Relaxed crystal structures

Fe3CoAs2 (P-4m2), relaxed in r2SCAN:
{"group": "P-4m2", "cell": {"a": 3.843, "c": 5.608}, "sites": [["Co", "1a", 0, 0, 0], ["Fe", "1b", 0.5, 0.5, 0], ["Fe", "2g", 0, 0.5, 0.2804], ["As", "2g", 0, 0.5, 0.7246]]}

Fe4CoIr3 (P4/mmm), relaxed in r2SCAN:
{"group": "P4/mmm", "cell": {"a": 2.972, "c": 11.759}, "sites": [["Co", "1a", 0, 0, 0], ["Fe", "2h", 0.5, 0.5, 0.1163], ["Ir", "2g", 0, 0, 0.2423], ["Fe", "2h", 0.5, 0.5, 0.372], ["Ir", "1b", 0, 0, 0.5]]}

Fe4CoIr3 (P4/mmm), relaxed in PBE:
{"group": "P4/mmm", "cell": {"a": 2.972, "c": 11.82}, "sites": [["Co", "1a", 0, 0, 0], ["Fe", "2h", 0.5, 0.5, 0.1143], ["Ir", "2g", 0, 0, 0.2423], ["Fe", "2h", 0.5, 0.5, 0.3716], ["Ir", "1b", 0, 0, 0.5]]}

Mn3Fe4Co (R-3m), relaxed in r2SCAN:
{"group": "R-3m", "cell": {"a": 5.274, "c": 12.886}, "sites": [["Co", "3a", 0, 0, 0], ["Fe", "9e", 0.5, 0, 0], ["Fe", "3b", 0, 0, 0.5], ["Mn", "9d", 0.5, 0, 0.5]]}

Mn2Fe3Co (P4mm), relaxed in r2SCAN:
{"group": "P4mm", "cell": {"a": 2.855, "c": 8.957}, "sites": [["Co", "1a", 0, 0, 0], ["Fe", "1b", 0.5, 0.5, 0.1574], ["Fe", "1a", 0, 0, 0.3199], ["Mn", "1b", 0.5, 0.5, 0.496], ["Mn", "1a", 0, 0, 0.6675], ["Fe", "1b", 0.5, 0.5, 0.8464]]}

Mn4Fe5Co (P4mm), relaxed in r2SCAN:
{"group": "P4mm", "cell": {"a": 2.851, "c": 15.456}, "sites": [["Co", "1a", 0, 0, 0], ["Fe", "1b", 0.5, 0.5, 0.0905], ["Fe", "1a", 0, 0, 0.1847], ["Fe", "1b", 0.5, 0.5, 0.2766], ["Mn", "1a", 0, 0, 0.378], ["Mn", "1b", 0.5, 0.5, 0.4861], ["Mn", "1a", 0, 0, 0.6055], ["Mn", "1b", 0.5, 0.5, 0.7139], ["Fe", "1a", 0, 0, 0.8152], ["Fe", "1b", 0.5, 0.5, 0.9099]]}

Mn2Fe3Co (P4/nmm), relaxed in r2SCAN:
{"group": "P4/nmm", "origin": 2, "cell": {"a": 2.841, "c": 18.379}, "sites": [["Fe", "2c", 0.25, 0.25, 0.0405], ["Co", "2c", 0.25, 0.25, 0.8838], ["Fe", "2c", 0.25, 0.25, 0.1929], ["Fe", "2c", 0.25, 0.25, 0.7276], ["Mn", "2c", 0.25, 0.25, 0.3578], ["Mn", "2c", 0.25, 0.25, 0.5505]]}

Mn4Fe5Co (P4/nmm), relaxed in r2SCAN:
{"group": "P4/nmm", "origin": 2, "cell": {"a": 2.854, "c": 30.413}, "sites": [["Mn", "2c", 0.25, 0.25, 0.0285], ["Mn", "2c", 0.25, 0.25, 0.9198], ["Fe", "2c", 0.25, 0.25, 0.1334], ["Co", "2c", 0.25, 0.25, 0.8212], ["Fe", "2c", 0.25, 0.25, 0.225], ["Fe", "2c", 0.25, 0.25, 0.7269], ["Fe", "2c", 0.25, 0.25, 0.3199], ["Fe", "2c", 0.25, 0.25, 0.6328], ["Mn", "2c", 0.25, 0.25, 0.4199], ["Mn", "2c", 0.25, 0.25, 0.5285]]}

Mn3Fe4Co (P4/nmm), relaxed in r2SCAN:
{"group": "P4/nmm", "origin": 2, "cell": {"a": 2.837, "c": 24.964}, "sites": [["Fe", "2c", 0.25, 0.25, 0.0292], ["Fe", "2c", 0.25, 0.25, 0.9134], ["Fe", "2c", 0.25, 0.25, 0.1454], ["Co", "2c", 0.25, 0.25, 0.798], ["Fe", "2c", 0.25, 0.25, 0.2578], ["Mn", "2c", 0.25, 0.25, 0.6779], ["Mn", "2c", 0.25, 0.25, 0.3897], ["Mn", "2c", 0.25, 0.25, 0.5369]]}
